Relaxed structures from a DFT study of SiHCl3 adsorbed on Si-terminated PtSi(011) (axes b < a < c)

They can include metastable forms and reference structures, such as a clean host or a free molecule. Learned potentials proposed many of the starting structures, and made any amorphous part.

A slab (Cl3HPt48Si49), relaxed in rev-vdW-DF2 with the first 48 atoms held:
101
Lattice="13.2958 0 0 -5.9615 11.8844 0 0 0 27.5" pbc="T T F"
Si 6.135 1.099 6
Si 12.101 1.52 6
Si 1.321 4.07 6
Si 7.286 4.491 6
Si -3.494 7.041 6
Si 2.472 7.462 6
Si 4.988 10.012 6
Si -2.342 10.433 6
Pt 3.877 0.831 6.859
Pt 8.06 2.352 6.859
Pt -0.938 3.802 6.859
Pt 3.245 5.323 6.859
Pt 7.544 6.773 6.859
Pt -1.569 8.294 6.859
Pt 2.729 9.744 6.859
Pt 6.912 11.265 6.859
Pt 10.164 0.376 7.21
Pt 1.167 1.826 7.21
Pt 5.35 3.347 7.21
Pt 9.648 4.797 7.21
Pt 0.535 6.318 7.21
Pt 4.834 7.768 7.21
Pt -4.279 9.289 7.21
Pt 0.019 10.739 7.21
Si 7.906 0.108 8.069
Si 10.422 2.658 8.069
Si 3.091 3.079 8.069
Si 5.607 5.629 8.069
Si -1.723 6.051 8.069
Si 0.793 8.601 8.069
Si 6.758 9.022 8.069
Si -4.021 11.572 8.069
Si 4.608 0.151 9.099
Si 7.124 2.701 9.099
Si -0.206 3.122 9.099
Si 2.31 5.672 9.099
Si 8.275 6.093 9.099
Si -2.505 8.643 9.099
Si 3.461 9.065 9.099
Si 5.977 11.615 9.099
Pt 0.567 0.984 9.958
Pt 4.866 2.433 9.958
Pt 9.049 3.955 9.958
Pt 0.051 5.405 9.958
Pt 4.234 6.926 9.958
Pt 8.533 8.376 9.958
Pt -0.58 9.897 9.958
Pt 3.719 11.347 9.958
Pt 6.954 0.474 10.265
Pt 11.176 1.97 10.266
Pt 2.138 3.445 10.266
Pt 6.361 4.942 10.264
Pt -2.676 6.415 10.267
Pt 1.546 7.913 10.266
Pt 5.806 9.387 10.266
Pt -3.268 10.884 10.267
Si 2.844 1.302 11.12
Si 8.944 1.642 11.114
Si -1.969 4.273 11.12
Si 4.128 4.613 11.12
Si 6.511 7.244 11.121
Si -0.685 7.583 11.122
Si 1.698 10.215 11.12
Si 7.797 10.554 11.122
Si -0.433 1.226 12.289
Si 5.531 1.645 12.289
Si 8.042 4.199 12.287
Si 0.719 4.619 12.289
Si 3.231 7.171 12.289
Si 9.2 7.588 12.289
Si -1.584 10.14 12.289
Si 4.389 10.558 12.288
Pt 10.537 0.984 13.045
Pt 1.546 2.431 13.048
Pt 5.716 3.957 13.041
Pt 10.024 5.4 13.049
Pt 0.904 6.928 13.049
Pt 5.213 8.372 13.048
Pt -3.909 9.897 13.05
Pt 0.397 11.341 13.043
Pt 3.575 0.428 13.199
Pt 7.834 1.901 13.19
Pt -1.236 3.401 13.198
Pt 3.02 4.878 13.2
Pt 7.242 6.372 13.2
Pt -1.794 7.846 13.2
Pt 2.43 9.343 13.2
Pt 6.69 10.817 13.201
Si 1.296 0.173 14.168
Si 3.813 2.722 14.16
Si 9.777 3.141 14.151
Si -1.001 5.692 14.166
Si 4.961 6.116 14.167
Si 7.482 8.662 14.166
Si 0.147 9.088 14.168
Si 2.67 11.634 14.158
Cl 6.964 3.961 16.91
Cl 5.872 0.803 16.959
Cl 9.095 1.461 17.535
Si 7.178 2.133 17.801
H 6.902 2.251 19.246

A slab (Cl3HPt48Si49), relaxed in rev-vdW-DF2 with the first 48 atoms held:
101
Lattice="13.2958 0 0 -5.9615 11.8844 0 0 0 27.5" pbc="T T F"
Si 6.135 1.099 6
Si 12.101 1.52 6
Si 1.321 4.07 6
Si 7.286 4.491 6
Si -3.494 7.041 6
Si 2.472 7.462 6
Si 4.988 10.012 6
Si -2.342 10.433 6
Pt 3.877 0.831 6.859
Pt 8.06 2.352 6.859
Pt -0.938 3.802 6.859
Pt 3.245 5.323 6.859
Pt 7.544 6.773 6.859
Pt -1.569 8.294 6.859
Pt 2.729 9.744 6.859
Pt 6.912 11.265 6.859
Pt 10.164 0.376 7.21
Pt 1.167 1.826 7.21
Pt 5.35 3.347 7.21
Pt 9.648 4.797 7.21
Pt 0.535 6.318 7.21
Pt 4.834 7.768 7.21
Pt -4.279 9.289 7.21
Pt 0.019 10.739 7.21
Si 7.906 0.108 8.069
Si 10.422 2.658 8.069
Si 3.091 3.079 8.069
Si 5.607 5.629 8.069
Si -1.723 6.051 8.069
Si 0.793 8.601 8.069
Si 6.758 9.022 8.069
Si -4.021 11.572 8.069
Si 4.608 0.151 9.099
Si 7.124 2.701 9.099
Si -0.206 3.122 9.099
Si 2.31 5.672 9.099
Si 8.275 6.093 9.099
Si -2.505 8.643 9.099
Si 3.461 9.065 9.099
Si 5.977 11.615 9.099
Pt 0.567 0.984 9.958
Pt 4.866 2.433 9.958
Pt 9.049 3.955 9.958
Pt 0.051 5.405 9.958
Pt 4.234 6.926 9.958
Pt 8.533 8.376 9.958
Pt -0.58 9.897 9.958
Pt 3.719 11.347 9.958
Pt 6.953 0.473 10.266
Pt 11.175 1.971 10.265
Pt 2.139 3.444 10.265
Pt 6.361 4.942 10.266
Pt -2.677 6.417 10.266
Pt 1.546 7.912 10.267
Pt 5.806 9.387 10.267
Pt -3.268 10.884 10.266
Si 2.846 1.301 11.12
Si 8.943 1.641 11.121
Si -1.969 4.274 11.115
Si 4.13 4.612 11.121
Si 6.511 7.244 11.122
Si -0.686 7.584 11.119
Si 1.697 10.215 11.121
Si 7.797 10.554 11.121
Si -0.436 1.226 12.289
Si 5.535 1.647 12.289
Si 8.043 4.2 12.288
Si 0.722 4.615 12.287
Si 3.232 7.169 12.289
Si 9.198 7.591 12.289
Si -1.582 10.142 12.288
Si 4.386 10.559 12.289
Pt 10.533 0.983 13.045
Pt 1.547 2.427 13.043
Pt 5.72 3.956 13.048
Pt 10.025 5.403 13.045
Pt 0.906 6.926 13.048
Pt 5.211 8.372 13.05
Pt -3.908 9.899 13.048
Pt 0.4 11.343 13.049
Pt 3.58 0.43 13.2
Pt 7.836 1.905 13.201
Pt -1.24 3.399 13.191
Pt 3.022 4.874 13.2
Pt 7.243 6.373 13.201
Pt -1.794 7.848 13.198
Pt 2.43 9.342 13.2
Pt 6.688 10.816 13.2
Si -1.003 5.692 14.147
Si 1.298 0.172 14.16
Si 3.817 2.72 14.167
Si 9.776 3.146 14.16
Si 4.961 6.115 14.166
Si 7.482 8.664 14.168
Si 0.149 9.086 14.166
Si 2.669 11.635 14.168
Cl 1.047 3.744 16.905
Cl 12.068 1.296 16.96
Cl -2.159 4.448 17.544
Si -0.664 3.072 17.802
H -0.423 2.881 19.245

A slab (Cl3HPt48Si49), relaxed in rev-vdW-DF2 with the first 48 atoms held:
101
Lattice="13.2958 0 0 -5.9615 11.8844 0 0 0 27.5" pbc="T T F"
Si 6.135 1.099 6
Si 12.101 1.52 6
Si 1.321 4.07 6
Si 7.286 4.491 6
Si -3.494 7.041 6
Si 2.472 7.462 6
Si 4.988 10.012 6
Si -2.342 10.433 6
Pt 3.877 0.831 6.859
Pt 8.06 2.352 6.859
Pt -0.938 3.802 6.859
Pt 3.245 5.323 6.859
Pt 7.544 6.773 6.859
Pt -1.569 8.294 6.859
Pt 2.729 9.744 6.859
Pt 6.912 11.265 6.859
Pt 10.164 0.376 7.21
Pt 1.167 1.826 7.21
Pt 5.35 3.347 7.21
Pt 9.648 4.797 7.21
Pt 0.535 6.318 7.21
Pt 4.834 7.768 7.21
Pt -4.279 9.289 7.21
Pt 0.019 10.739 7.21
Si 7.906 0.108 8.069
Si 10.422 2.658 8.069
Si 3.091 3.079 8.069
Si 5.607 5.629 8.069
Si -1.723 6.051 8.069
Si 0.793 8.601 8.069
Si 6.758 9.022 8.069
Si -4.021 11.572 8.069
Si 4.608 0.151 9.099
Si 7.124 2.701 9.099
Si -0.206 3.122 9.099
Si 2.31 5.672 9.099
Si 8.275 6.093 9.099
Si -2.505 8.643 9.099
Si 3.461 9.065 9.099
Si 5.977 11.615 9.099
Pt 0.567 0.984 9.958
Pt 4.866 2.433 9.958
Pt 9.049 3.955 9.958
Pt 0.051 5.405 9.958
Pt 4.234 6.926 9.958
Pt 8.533 8.376 9.958
Pt -0.58 9.897 9.958
Pt 3.719 11.347 9.958
Pt 6.953 0.473 10.265
Pt 11.176 1.97 10.266
Pt 2.138 3.445 10.266
Pt 6.361 4.941 10.267
Pt -2.676 6.416 10.267
Pt 1.547 7.913 10.266
Pt 5.806 9.387 10.266
Pt -3.268 10.885 10.265
Si 2.845 1.303 11.114
Si 8.944 1.64 11.121
Si -1.971 4.273 11.122
Si 4.129 4.612 11.12
Si 6.511 7.244 11.121
Si -0.685 7.583 11.12
Si 1.699 10.214 11.12
Si 7.795 10.555 11.12
Si -0.439 1.229 12.288
Si 5.535 1.643 12.287
Si 8.045 4.197 12.289
Si 0.716 4.619 12.289
Si 3.232 7.17 12.289
Si 9.2 7.587 12.288
Si -1.584 10.139 12.289
Si 4.387 10.559 12.289
Pt 10.534 0.985 13.049
Pt 1.543 2.432 13.045
Pt 5.72 3.954 13.05
Pt 10.025 5.4 13.05
Pt 0.906 6.928 13.048
Pt 5.214 8.371 13.049
Pt -3.911 9.896 13.044
Pt 0.4 11.34 13.042
Pt 3.574 0.426 13.191
Pt 7.836 1.902 13.2
Pt -1.239 3.402 13.202
Pt 3.02 4.877 13.198
Pt 7.243 6.37 13.2
Pt -1.795 7.844 13.199
Pt 2.433 9.343 13.2
Pt 6.688 10.818 13.2
Si 3.811 2.72 14.149
Si 1.294 0.175 14.159
Si 9.775 3.144 14.166
Si -1 5.693 14.168
Si 4.963 6.114 14.167
Si 7.483 8.663 14.167
Si 0.15 9.085 14.158
Si 2.669 11.633 14.167
Cl 5.825 0.705 16.929
Cl -2.398 10.128 16.939
Cl 2.61 1.388 17.535
Si 4.108 0.017 17.801
H -1.629 11.702 19.245

A slab (Cl3HPt48Si49), relaxed in rev-vdW-DF2 with the first 48 atoms held:
101
Lattice="13.2958 0 0 -5.9615 11.8844 0 0 0 27.5" pbc="T T F"
Si 6.135 1.099 6
Si 12.101 1.52 6
Si 1.321 4.07 6
Si 7.286 4.491 6
Si -3.494 7.041 6
Si 2.472 7.462 6
Si 4.988 10.012 6
Si -2.342 10.433 6
Pt 3.877 0.831 6.859
Pt 8.06 2.352 6.859
Pt -0.938 3.802 6.859
Pt 3.245 5.323 6.859
Pt 7.544 6.773 6.859
Pt -1.569 8.294 6.859
Pt 2.729 9.744 6.859
Pt 6.912 11.265 6.859
Pt 10.164 0.376 7.21
Pt 1.167 1.826 7.21
Pt 5.35 3.347 7.21
Pt 9.648 4.797 7.21
Pt 0.535 6.318 7.21
Pt 4.834 7.768 7.21
Pt -4.279 9.289 7.21
Pt 0.019 10.739 7.21
Si 7.906 0.108 8.069
Si 10.422 2.658 8.069
Si 3.091 3.079 8.069
Si 5.607 5.629 8.069
Si -1.723 6.051 8.069
Si 0.793 8.601 8.069
Si 6.758 9.022 8.069
Si -4.021 11.572 8.069
Si 4.608 0.151 9.099
Si 7.124 2.701 9.099
Si -0.206 3.122 9.099
Si 2.31 5.672 9.099
Si 8.275 6.093 9.099
Si -2.505 8.643 9.099
Si 3.461 9.065 9.099
Si 5.977 11.615 9.099
Pt 0.567 0.984 9.958
Pt 4.866 2.433 9.958
Pt 9.049 3.955 9.958
Pt 0.051 5.405 9.958
Pt 4.234 6.926 9.958
Pt 8.533 8.376 9.958
Pt -0.58 9.897 9.958
Pt 3.719 11.347 9.958
Pt 6.952 0.474 10.266
Pt 11.175 1.97 10.267
Pt 2.138 3.445 10.267
Pt 6.361 4.941 10.266
Pt -2.676 6.416 10.266
Pt 1.546 7.914 10.265
Pt 5.806 9.387 10.264
Pt -3.268 10.884 10.266
Si 2.844 1.302 11.122
Si 8.943 1.641 11.12
Si -1.97 4.273 11.121
Si 4.129 4.612 11.121
Si 6.513 7.244 11.12
Si -0.686 7.583 11.12
Si 1.698 10.217 11.114
Si 7.796 10.554 11.121
Si -0.436 1.227 12.289
Si 5.531 1.648 12.289
Si 8.046 4.199 12.289
Si 0.718 4.616 12.289
Si 3.231 7.167 12.289
Si 9.201 7.589 12.289
Si -1.586 10.142 12.287
Si 4.387 10.557 12.287
Pt 10.534 0.983 13.049
Pt 5.721 3.957 13.048
Pt 10.028 5.4 13.049
Pt 0.903 6.925 13.042
Pt 5.214 8.369 13.041
Pt -3.91 9.898 13.049
Pt 0.396 11.345 13.045
Pt 1.544 2.429 13.05
Pt 3.575 0.431 13.201
Pt 7.834 1.905 13.198
Pt -1.238 3.4 13.2
Pt 3.02 4.873 13.199
Pt 7.246 6.372 13.2
Pt -1.794 7.847 13.2
Pt 2.427 9.34 13.19
Pt 6.688 10.816 13.2
Si 1.293 0.173 14.165
Si 3.814 2.722 14.168
Si 9.777 3.143 14.165
Si -0.999 5.692 14.168
Si 4.964 6.114 14.161
Si 7.482 8.662 14.167
Si 0.146 9.088 14.155
Si 2.664 11.633 14.153
Cl 4.586 9.419 16.912
Cl 2.228 7.051 16.97
Cl 1.407 10.241 17.532
Si 2.849 8.812 17.805
H 3.075 8.621 19.25

A slab (Cl3HPt48Si49), relaxed in rev-vdW-DF2 with the first 48 atoms held:
101
Lattice="13.2958 0 0 -5.9615 11.8844 0 0 0 27.5" pbc="T T F"
Si 6.135 1.099 6
Si 12.101 1.52 6
Si 1.321 4.07 6
Si 7.286 4.491 6
Si -3.494 7.041 6
Si 2.472 7.462 6
Si 4.988 10.012 6
Si -2.342 10.433 6
Pt 3.877 0.831 6.859
Pt 8.06 2.352 6.859
Pt -0.938 3.802 6.859
Pt 3.245 5.323 6.859
Pt 7.544 6.773 6.859
Pt -1.569 8.294 6.859
Pt 2.729 9.744 6.859
Pt 6.912 11.265 6.859
Pt 10.164 0.376 7.21
Pt 1.167 1.826 7.21
Pt 5.35 3.347 7.21
Pt 9.648 4.797 7.21
Pt 0.535 6.318 7.21
Pt 4.834 7.768 7.21
Pt -4.279 9.289 7.21
Pt 0.019 10.739 7.21
Si 7.906 0.108 8.069
Si 10.422 2.658 8.069
Si 3.091 3.079 8.069
Si 5.607 5.629 8.069
Si -1.723 6.051 8.069
Si 0.793 8.601 8.069
Si 6.758 9.022 8.069
Si -4.021 11.572 8.069
Si 4.608 0.151 9.099
Si 7.124 2.701 9.099
Si -0.206 3.122 9.099
Si 2.31 5.672 9.099
Si 8.275 6.093 9.099
Si -2.505 8.643 9.099
Si 3.461 9.065 9.099
Si 5.977 11.615 9.099
Pt 0.567 0.984 9.958
Pt 4.866 2.433 9.958
Pt 9.049 3.955 9.958
Pt 0.051 5.405 9.958
Pt 4.234 6.926 9.958
Pt 8.533 8.376 9.958
Pt -0.58 9.897 9.958
Pt 3.719 11.347 9.958
Pt 6.953 0.474 10.266
Pt 11.175 1.97 10.266
Pt 2.139 3.445 10.267
Pt 6.361 4.941 10.266
Pt -2.676 6.416 10.266
Pt 1.546 7.913 10.266
Pt 5.806 9.387 10.265
Pt -3.267 10.884 10.266
Si 2.844 1.302 11.122
Si 8.942 1.643 11.117
Si -1.97 4.273 11.121
Si 4.129 4.612 11.121
Si 6.514 7.243 11.119
Si -0.685 7.583 11.122
Si 1.698 10.215 11.116
Si 7.798 10.554 11.12
Si -0.434 1.227 12.288
Si 5.53 1.648 12.289
Si 8.048 4.199 12.288
Si 0.719 4.618 12.289
Si 3.231 7.168 12.29
Si 9.203 7.589 12.289
Si -1.584 10.141 12.29
Si 4.391 10.555 12.285
Pt 10.536 0.984 13.045
Pt 1.544 2.43 13.05
Pt 5.721 3.957 13.047
Pt 10.029 5.4 13.049
Pt 5.216 8.369 13.043
Pt 0.396 11.345 13.043
Pt 0.905 6.927 13.05
Pt -3.909 9.898 13.05
Pt 3.575 0.43 13.202
Pt 7.835 1.907 13.196
Pt -1.237 3.4 13.2
Pt 3.02 4.875 13.201
Pt 7.249 6.371 13.2
Pt -1.792 7.847 13.201
Pt 2.429 9.34 13.195
Pt 6.69 10.816 13.198
Si 2.665 11.635 14.131
Si 1.294 0.173 14.168
Si 3.815 2.721 14.167
Si 9.779 3.143 14.168
Si -0.998 5.692 14.165
Si 4.966 6.112 14.155
Si 7.483 8.662 14.167
Si 0.149 9.088 14.171
Cl 3.095 7.783 16.949
Cl 5.007 10.524 16.926
Cl 1.731 10.765 17.564
Si 3.405 9.61 17.811
H 3.67 9.442 19.253
